Relaxed structures from a DFT study of these cases:
- tricarbonyl(cycloheptatriene)molybdenum adsorbed on bare Mo(110)
- the reaction Mo(cht)(CO)3 → Mo(cht)(CO)2* + CO* (Mo(cht)(CO)3 = tricarbonyl(cycloheptatriene)molybdenum) on bare Mo(110)

They can include metastable forms and reference structures, such as a clean host or a free molecule. Learned potentials proposed many of the starting structures, and made any amorphous part.

A molecule (C10H8MoO3), relaxed in r2SCAN+rVV10:
22
C10H8MoO3
Mo 0.381 -0.392 0.712
C -0.861 1.776 -0.893
C 0.611 1.445 -0.89
C 1.152 0.28 -1.397
C 0.496 -0.985 -1.557
C -0.772 -1.364 -1.087
C -1.706 -0.575 -0.338
C -1.626 0.775 -0.061
H -0.997 2.765 -0.459
H -1.254 1.819 -1.917
H 1.303 2.256 -0.699
H 2.221 0.266 -1.583
H 1.093 -1.776 -1.994
H -1.026 -2.41 -1.209
H -2.485 -1.142 0.16
H -2.342 1.165 0.652
C 2.198 -1.016 1.161
O 3.241 -1.417 1.449
C -0.187 -1.73 2.045
O -0.473 -2.529 2.827
C 0.498 0.976 2.145
O 0.536 1.811 2.936

A slab (C10H8Mo65O3), relaxed in r2SCAN+rVV10 with the first 32 atoms held:
86
Lattice="10.8912 0 0 -3.6304 10.2683 0 0 0 27.5" pbc="T T F"
Mo 0.908 1.284 6
Mo 3.63 1.284 6
Mo 6.353 1.284 6
Mo 9.076 1.284 6
Mo 0 3.851 6
Mo 2.723 3.851 6
Mo 5.446 3.851 6
Mo 8.168 3.851 6
Mo -0.908 6.418 6
Mo 1.815 6.418 6
Mo 4.538 6.418 6
Mo 7.261 6.418 6
Mo -1.815 8.985 6
Mo 0.908 8.985 6
Mo 3.63 8.985 6
Mo 6.353 8.985 6
Mo 0 0 8.223
Mo 2.723 0 8.223
Mo 5.446 0 8.223
Mo 8.168 0 8.223
Mo -0.908 2.567 8.223
Mo 1.815 2.567 8.223
Mo 4.538 2.567 8.223
Mo 7.261 2.567 8.223
Mo -1.815 5.134 8.223
Mo 0.908 5.134 8.223
Mo 3.63 5.134 8.223
Mo 6.353 5.134 8.223
Mo -2.723 7.701 8.223
Mo 0 7.701 8.223
Mo 2.723 7.701 8.223
Mo 5.446 7.701 8.223
Mo 0.88 1.267 10.431
Mo 3.601 1.266 10.421
Mo 6.33 1.282 10.441
Mo 2.697 3.816 10.429
Mo 8.162 3.873 10.441
Mo 4.562 6.453 10.429
Mo 7.267 6.451 10.421
Mo 6.359 9.017 10.431
Mo 9.035 1.312 10.484
Mo 0.016 3.833 10.482
Mo 5.447 3.85 10.472
Mo -0.877 6.41 10.476
Mo 1.815 6.418 10.481
Mo -1.802 8.975 10.46
Mo 0.925 8.958 10.476
Mo 3.653 8.976 10.482
Mo 3.62 5.141 12.517
Mo 10.87 0.015 12.563
Mo 8.175 0.061 12.616
Mo 4.465 2.471 12.623
Mo 9.929 2.54 12.615
Mo -1.801 5.154 12.554
Mo 6.419 5.235 12.622
Mo 0.072 7.65 12.622
Mo -2.724 7.733 12.555
Mo 1.801 10.247 12.553
Mo -0.938 10.259 12.555
Mo 1.817 2.518 12.657
Mo 7.22 2.596 12.742
Mo 0.892 5.111 12.706
Mo 2.739 7.724 12.706
Mo 5.493 7.716 12.657
C 3.207 3.614 14.053
C 4.922 6.04 14.052
O 1.9 3.762 14.371
O 4.346 7.223 14.37
C 7.487 1.511 14.652
C 8.334 2.708 14.651
Mo 5.139 4.068 14.724
H 8.003 0.536 14.819
H 5.472 0.708 14.815
H 9.425 2.547 14.818
H 8.421 4.876 14.808
C 6.087 1.578 15.097
C 7.804 4.007 15.091
C 5.56 2.3 16.19
C 6.949 4.268 16.185
C 4.098 4.803 16.284
H 4.641 1.913 16.617
H 7.008 5.264 16.608
C 6.498 3.114 17.052
O 3.456 5.255 17.115
H 7.347 2.515 17.417
H 5.958 3.498 17.918

A slab (C10H8Mo65O3), relaxed in r2SCAN+rVV10 with the first 32 atoms held:
86
Lattice="10.8912 0 0 -3.6304 10.2683 0 0 0 27.5" pbc="T T F"
Mo 0.908 1.284 6
Mo 3.63 1.284 6
Mo 6.353 1.284 6
Mo 9.076 1.284 6
Mo 0 3.851 6
Mo 2.723 3.851 6
Mo 5.446 3.851 6
Mo 8.168 3.851 6
Mo -0.908 6.418 6
Mo 1.815 6.418 6
Mo 4.538 6.418 6
Mo 7.261 6.418 6
Mo -1.815 8.985 6
Mo 0.908 8.985 6
Mo 3.63 8.985 6
Mo 6.353 8.985 6
Mo 0 0 8.223
Mo 2.723 0 8.223
Mo 5.446 0 8.223
Mo 8.168 0 8.223
Mo -0.908 2.567 8.223
Mo 1.815 2.567 8.223
Mo 4.538 2.567 8.223
Mo 7.261 2.567 8.223
Mo -1.815 5.134 8.223
Mo 0.908 5.134 8.223
Mo 3.63 5.134 8.223
Mo 6.353 5.134 8.223
Mo -2.723 7.701 8.223
Mo 0 7.701 8.223
Mo 2.723 7.701 8.223
Mo 5.446 7.701 8.223
Mo 6.337 1.253 10.418
Mo 9.062 1.274 10.44
Mo 8.15 3.811 10.416
Mo -0.876 6.448 10.416
Mo 1.82 6.433 10.44
Mo 0.93 9.009 10.418
Mo 0.874 1.297 10.459
Mo 3.616 1.294 10.452
Mo 5.444 3.839 10.467
Mo -0.01 3.857 10.508
Mo 2.699 3.877 10.46
Mo 4.554 6.409 10.47
Mo 7.246 6.428 10.464
Mo -1.805 8.989 10.466
Mo 3.649 8.972 10.461
Mo 6.366 8.972 10.469
Mo 8.999 5.189 12.523
Mo 1.821 10.263 12.541
Mo -0.003 0.014 12.576
Mo 2.725 0.015 12.559
Mo 8.178 0.021 12.574
Mo 7.253 2.508 12.589
Mo 4.525 2.56 12.56
Mo 3.615 5.132 12.576
Mo 5.52 7.647 12.62
Mo 0.052 7.729 12.589
Mo 2.706 7.685 12.574
Mo 1.876 2.523 12.662
Mo 6.299 5.116 12.71
Mo -2.725 7.759 12.708
Mo 9.95 2.559 12.779
Mo 0.902 5.169 12.78
C 8.373 3.753 14.007
C -0.747 6.256 14.009
C 0.682 3.364 14.261
O 7.049 3.717 14.328
O -1.157 7.514 14.328
O 1.661 2.676 14.748
Mo -0.877 4.47 15.027
H -0.492 1.737 16.533
H 8.18 2.583 16.482
H 1.828 4.983 16.529
H 0.312 6.812 16.487
C -0.635 2.768 16.838
C 8.971 3.267 16.776
C 0.807 4.786 16.835
H 7.504 4.816 16.786
C -0.08 5.843 16.779
H -2.02 6.729 16.79
C 8.569 4.635 16.876
C -1.504 5.78 16.878
H 1.41 2.832 17.391
C 0.529 3.461 17.497
H 0.342 3.596 18.569

A slab (C10H8Mo65O3), relaxed in r2SCAN+rVV10 with the first 32 atoms held:
86
Lattice="10.8912 0 0 -3.6304 10.2683 0 0 0 27.5" pbc="T T F"
Mo 0.908 1.284 6
Mo 3.63 1.284 6
Mo 6.353 1.284 6
Mo 9.076 1.284 6
Mo 0 3.851 6
Mo 2.723 3.851 6
Mo 5.446 3.851 6
Mo 8.168 3.851 6
Mo -0.908 6.418 6
Mo 1.815 6.418 6
Mo 4.538 6.418 6
Mo 7.261 6.418 6
Mo -1.815 8.985 6
Mo 0.908 8.985 6
Mo 3.63 8.985 6
Mo 6.353 8.985 6
Mo 0 0 8.223
Mo 2.723 0 8.223
Mo 5.446 0 8.223
Mo 8.168 0 8.223
Mo -0.908 2.567 8.223
Mo 1.815 2.567 8.223
Mo 4.538 2.567 8.223
Mo 7.261 2.567 8.223
Mo -1.815 5.134 8.223
Mo 0.908 5.134 8.223
Mo 3.63 5.134 8.223
Mo 6.353 5.134 8.223
Mo -2.723 7.701 8.223
Mo 0 7.701 8.223
Mo 2.723 7.701 8.223
Mo 5.446 7.701 8.223
Mo 3.642 1.292 10.437
Mo 6.364 1.312 10.421
Mo 8.144 3.828 10.421
Mo -0.944 6.387 10.418
Mo 7.256 6.403 10.436
Mo 0.927 9.022 10.416
Mo 0.941 1.273 10.452
Mo 9.09 1.273 10.454
Mo -0.011 3.846 10.465
Mo 2.712 3.863 10.469
Mo 5.428 3.862 10.459
Mo 1.83 6.406 10.464
Mo 4.524 6.426 10.47
Mo -1.811 8.982 10.506
Mo 3.631 8.996 10.468
Mo 6.382 8.954 10.46
Mo 7.253 2.571 12.545
Mo 0.071 7.649 12.511
Mo 8.175 0.007 12.555
Mo 10.843 0.043 12.648
Mo 5.444 0.065 12.602
Mo 4.529 2.541 12.579
Mo 1.818 2.553 12.571
Mo 9.978 2.552 12.557
Mo 9.02 5.101 12.596
Mo 3.555 5.192 12.617
Mo 6.375 5.155 12.578
Mo 5.47 7.702 12.574
Mo 0.909 5.071 12.707
Mo 2.779 7.719 12.709
Mo -2.685 7.652 12.819
Mo -0.862 10.266 12.769
C -1.049 6.598 14.031
C 0.719 9.019 14.017
C -2.513 9.484 14.246
O -0.657 5.324 14.314
O 2.039 9.107 14.325
O -3.496 10.161 14.742
Mo -0.959 8.397 15.053
H 4.046 0.623 16.262
H 1.696 7.087 16.317
H -0.283 5.837 16.55
H 1.701 0.501 16.606
C 0.828 7.611 16.702
C 0.03 9.956 16.654
C -0.335 6.887 16.815
C -1.343 9.886 16.839
C -1.661 7.371 17.042
H 2.034 9.334 16.967
H 8.455 6.614 17.08
C -2.11 8.71 17.069
H 7.708 8.852 17.119
C 1.036 8.999 17.241
H 0.974 9.001 18.336

A slab (C10H8Mo65O3), relaxed in r2SCAN+rVV10 with the first 32 atoms held:
86
Lattice="10.8912 0 0 -3.6304 10.2683 0 0 0 27.5" pbc="T T F"
Mo 0.908 1.284 6
Mo 3.63 1.284 6
Mo 6.353 1.284 6
Mo 9.076 1.284 6
Mo 0 3.851 6
Mo 2.723 3.851 6
Mo 5.446 3.851 6
Mo 8.168 3.851 6
Mo -0.908 6.418 6
Mo 1.815 6.418 6
Mo 4.538 6.418 6
Mo 7.261 6.418 6
Mo -1.815 8.985 6
Mo 0.908 8.985 6
Mo 3.63 8.985 6
Mo 6.353 8.985 6
Mo 0 0 8.223
Mo 2.723 0 8.223
Mo 5.446 0 8.223
Mo 8.168 0 8.223
Mo -0.908 2.567 8.223
Mo 1.815 2.567 8.223
Mo 4.538 2.567 8.223
Mo 7.261 2.567 8.223
Mo -1.815 5.134 8.223
Mo 0.908 5.134 8.223
Mo 3.63 5.134 8.223
Mo 6.353 5.134 8.223
Mo -2.723 7.701 8.223
Mo 0 7.701 8.223
Mo 2.723 7.701 8.223
Mo 5.446 7.701 8.223
Mo 6.379 1.314 10.413
Mo 9.076 1.297 10.446
Mo 8.192 3.875 10.418
Mo -0.921 6.392 10.424
Mo 1.802 6.407 10.441
Mo 0.887 8.941 10.417
Mo 6.347 9.015 10.433
Mo 0.929 1.286 10.46
Mo 3.617 1.291 10.464
Mo 0.018 3.832 10.459
Mo 2.741 3.843 10.469
Mo 5.461 3.85 10.457
Mo 4.514 6.443 10.48
Mo 7.252 6.423 10.454
Mo -1.816 8.974 10.462
Mo 3.617 8.99 10.516
Mo 5.341 0.059 12.53
Mo -1.795 5.127 12.544
Mo 1.883 2.509 12.613
Mo 9.96 2.529 12.575
Mo 7.327 2.561 12.582
Mo 3.641 5.131 12.561
Mo 6.399 5.114 12.551
Mo 0.906 5.155 12.572
Mo 0.027 7.657 12.604
Mo 8.099 7.689 12.569
Mo 7.257 10.245 12.569
Mo 4.522 2.634 12.706
Mo 5.534 7.663 12.659
Mo -1.002 10.245 12.72
Mo 2.667 7.698 12.823
Mo 4.502 10.223 12.804
C 6.446 1.18 14.005
C 1.02 8.959 14.049
C 4.155 8.577 14.188
O 6.064 2.453 14.305
O 4.344 7.256 14.355
O -0.297 8.863 14.351
Mo 2.652 9.702 15.057
H 7.52 1.818 16.485
H 9.08 0.061 16.564
H 3.112 6.988 16.609
H 0.904 7.813 16.623
C 7.147 0.843 16.785
H 5.197 1.709 16.771
H 0.215 10.05 16.828
C 5.721 0.767 16.881
C 2.989 8.033 16.865
C 1.696 8.516 16.863
C 1.282 9.881 16.912
C 4.432 10.088 16.852
H 5.07 8.109 17.254
C 4.195 8.728 17.451
H 4.099 8.804 18.543

A slab (C10H8Mo65O3), relaxed in r2SCAN+rVV10 with the first 32 atoms held:
86
Lattice="10.8912 0 0 -3.6304 10.2683 0 0 0 27.5" pbc="T T F"
Mo 0.908 1.284 6
Mo 3.63 1.284 6
Mo 6.353 1.284 6
Mo 9.076 1.284 6
Mo 0 3.851 6
Mo 2.723 3.851 6
Mo 5.446 3.851 6
Mo 8.168 3.851 6
Mo -0.908 6.418 6
Mo 1.815 6.418 6
Mo 4.538 6.418 6
Mo 7.261 6.418 6
Mo -1.815 8.985 6
Mo 0.908 8.985 6
Mo 3.63 8.985 6
Mo 6.353 8.985 6
Mo 0 0 8.223
Mo 2.723 0 8.223
Mo 5.446 0 8.223
Mo 8.168 0 8.223
Mo -0.908 2.567 8.223
Mo 1.815 2.567 8.223
Mo 4.538 2.567 8.223
Mo 7.261 2.567 8.223
Mo -1.815 5.134 8.223
Mo 0.908 5.134 8.223
Mo 3.63 5.134 8.223
Mo 6.353 5.134 8.223
Mo -2.723 7.701 8.223
Mo 0 7.701 8.223
Mo 2.723 7.701 8.223
Mo 5.446 7.701 8.223
Mo 0.883 1.268 10.432
Mo 3.601 1.27 10.421
Mo 6.334 1.278 10.437
Mo 8.169 3.865 10.437
Mo 4.568 6.447 10.429
Mo 7.257 6.456 10.429
Mo 6.35 9.006 10.436
Mo 9.039 1.306 10.483
Mo 0.025 3.832 10.487
Mo 2.709 3.836 10.454
Mo 5.445 3.844 10.464
Mo -0.883 6.406 10.47
Mo 1.82 6.407 10.481
Mo -1.81 8.976 10.461
Mo 0.906 8.97 10.454
Mo 3.652 8.977 10.476
Mo -1.79 5.145 12.543
Mo -2.713 7.719 12.546
Mo 2.682 0.002 12.563
Mo 5.407 0.035 12.578
Mo 8.19 0.007 12.614
Mo 10.881 0.016 12.567
Mo 4.485 2.481 12.619
Mo 9.916 2.531 12.622
Mo 3.673 5.235 12.6
Mo 6.416 5.17 12.574
Mo 0.032 7.669 12.607
Mo 2.68 7.73 12.583
Mo 1.836 2.524 12.657
Mo 7.244 2.574 12.748
Mo 0.897 5.123 12.716
Mo 5.469 7.714 12.75
C 3.22 3.665 14.004
O 1.903 3.822 14.331
C 5.243 5.994 14.261
C 7.462 1.37 14.596
H 5.466 0.496 14.689
C 8.308 2.566 14.684
Mo 5.187 3.991 14.741
H 7.967 0.385 14.766
H 9.396 2.381 14.843
O 5.221 7.182 14.759
C 6.032 1.427 14.936
H 8.375 4.712 14.983
C 7.791 3.823 15.243
C 5.446 2.106 16.046
C 6.92 3.985 16.328
C 4.138 4.697 16.314
H 4.499 1.703 16.39
H 6.958 4.941 16.839
C 6.373 2.77 17.042
O 3.501 5.143 17.152
H 7.173 2.097 17.384
H 5.801 3.085 17.915

A slab (C10H8Mo65O3), relaxed in r2SCAN+rVV10 with the first 32 atoms held:
86
Lattice="10.8912 0 0 -3.6304 10.2683 0 0 0 27.5" pbc="T T F"
Mo 0.908 1.284 6
Mo 3.63 1.284 6
Mo 6.353 1.284 6
Mo 9.076 1.284 6
Mo 0 3.851 6
Mo 2.723 3.851 6
Mo 5.446 3.851 6
Mo 8.168 3.851 6
Mo -0.908 6.418 6
Mo 1.815 6.418 6
Mo 4.538 6.418 6
Mo 7.261 6.418 6
Mo -1.815 8.985 6
Mo 0.908 8.985 6
Mo 3.63 8.985 6
Mo 6.353 8.985 6
Mo 0 0 8.223
Mo 2.723 0 8.223
Mo 5.446 0 8.223
Mo 8.168 0 8.223
Mo -0.908 2.567 8.223
Mo 1.815 2.567 8.223
Mo 4.538 2.567 8.223
Mo 7.261 2.567 8.223
Mo -1.815 5.134 8.223
Mo 0.908 5.134 8.223
Mo 3.63 5.134 8.223
Mo 6.353 5.134 8.223
Mo -2.723 7.701 8.223
Mo 0 7.701 8.223
Mo 2.723 7.701 8.223
Mo 5.446 7.701 8.223
Mo 3.644 1.318 10.419
Mo 6.378 1.307 10.433
Mo 2.728 3.879 10.433
Mo 5.447 3.857 10.448
Mo -0.944 6.376 10.424
Mo 7.242 6.381 10.432
Mo 6.319 8.945 10.393
Mo 0.913 9.017 10.435
Mo 0.935 1.285 10.46
Mo 9.114 1.263 10.482
Mo 0.001 3.843 10.506
Mo 8.172 3.812 10.457
Mo 1.788 6.428 10.487
Mo 4.5 6.416 10.458
Mo -1.814 8.974 10.475
Mo 3.615 8.993 10.471
Mo 4.541 2.587 12.548
Mo 8.227 0.003 12.575
Mo 5.443 0.059 12.629
Mo 7.311 2.564 12.574
Mo 6.345 5.114 12.559
Mo 0.954 5.176 12.62
Mo 3.582 5.172 12.589
Mo 8.009 7.614 12.618
Mo -0.041 7.721 12.596
Mo 5.36 7.702 12.586
Mo 7.257 10.103 12.63
Mo 2.832 0.103 12.724
Mo -0.898 2.596 12.702
Mo 1.863 2.573 12.66
Mo 9.074 5.088 12.685
Mo 2.786 7.756 12.718
C 1.163 0.849 13.922
C -1.466 7.013 14.025
C 0.543 9.11 14.017
O -0.549 6.002 14.193
O 0.715 2.053 14.376
O 1.847 9.126 14.389
Mo -1.44 9.036 14.874
H 7 7.288 15.935
H 6.643 9.617 16.023
C 7.808 7.887 16.34
H 0.141 6.92 16.378
C 7.598 9.25 16.39
H 0.933 1.012 16.579
C -0.612 7.669 16.594
H 0.93 9.127 16.707
C -2.332 10.263 16.654
H -2.025 6.1 16.766
C -0.139 8.964 16.788
C -0.929 10.142 16.826
H 3.245 0.811 16.861
C -1.963 7.155 17.033
H -2.08 7.221 18.123

A slab (C10H8Mo65O3), relaxed in r2SCAN+rVV10 with the first 32 atoms held:
86
Lattice="10.8912 0 0 -3.6304 10.2683 0 0 0 27.5" pbc="T T F"
Mo 0.908 1.284 6
Mo 3.63 1.284 6
Mo 6.353 1.284 6
Mo 9.076 1.284 6
Mo 0 3.851 6
Mo 2.723 3.851 6
Mo 5.446 3.851 6
Mo 8.168 3.851 6
Mo -0.908 6.418 6
Mo 1.815 6.418 6
Mo 4.538 6.418 6
Mo 7.261 6.418 6
Mo -1.815 8.985 6
Mo 0.908 8.985 6
Mo 3.63 8.985 6
Mo 6.353 8.985 6
Mo 0 0 8.223
Mo 2.723 0 8.223
Mo 5.446 0 8.223
Mo 8.168 0 8.223
Mo -0.908 2.567 8.223
Mo 1.815 2.567 8.223
Mo 4.538 2.567 8.223
Mo 7.261 2.567 8.223
Mo -1.815 5.134 8.223
Mo 0.908 5.134 8.223
Mo 3.63 5.134 8.223
Mo 6.353 5.134 8.223
Mo -2.723 7.701 8.223
Mo 0 7.701 8.223
Mo 2.723 7.701 8.223
Mo 5.446 7.701 8.223
Mo 3.653 1.303 10.442
Mo 6.373 1.304 10.426
Mo 8.139 3.826 10.433
Mo -0.942 6.375 10.407
Mo 7.231 6.41 10.435
Mo 0.943 9.012 10.411
Mo 6.381 9.008 10.419
Mo 0.927 1.277 10.472
Mo 9.1 1.271 10.466
Mo -0.013 3.852 10.476
Mo 2.696 3.864 10.456
Mo 5.429 3.863 10.482
Mo 1.822 6.409 10.47
Mo 4.511 6.415 10.459
Mo -1.803 8.98 10.468
Mo 3.637 8.991 10.48
Mo 0.032 7.687 12.497
Mo 5.428 0.017 12.634
Mo 8.209 0.014 12.568
Mo 2.751 0.061 12.639
Mo -0.883 2.5 12.572
Mo 4.55 2.537 12.553
Mo 7.279 2.515 12.566
Mo 1.795 2.577 12.584
Mo 8.979 5.129 12.622
Mo 5.45 7.709 12.628
Mo 8.13 7.664 12.64
Mo 6.382 5.042 12.66
Mo 0.9 5.09 12.716
Mo 3.521 5.196 12.663
Mo 2.704 7.74 12.737
Mo -3.572 10.231 12.677
C 4.939 6.36 13.968
C -1.19 6.7 13.983
C 0.53 9.109 14.032
O -0.688 5.487 14.33
O 1.83 9.099 14.397
O 4.934 5.19 14.482
Mo -1.366 8.63 14.765
H 1.152 1.133 15.649
H 6.77 9.702 15.833
C 1.491 0.204 16.1
H 3.452 0.935 16.071
C -3.111 9.432 16.122
H 7.128 7.426 16.298
C 2.844 0.089 16.373
C 7.993 8.064 16.444
H -1.748 6.31 16.666
C -1.682 7.393 16.723
H 0.422 7.231 16.792
C -0.398 7.94 16.779
H 0.961 9.512 17.209
C -0.114 9.34 17.262
H -0.414 9.471 18.31
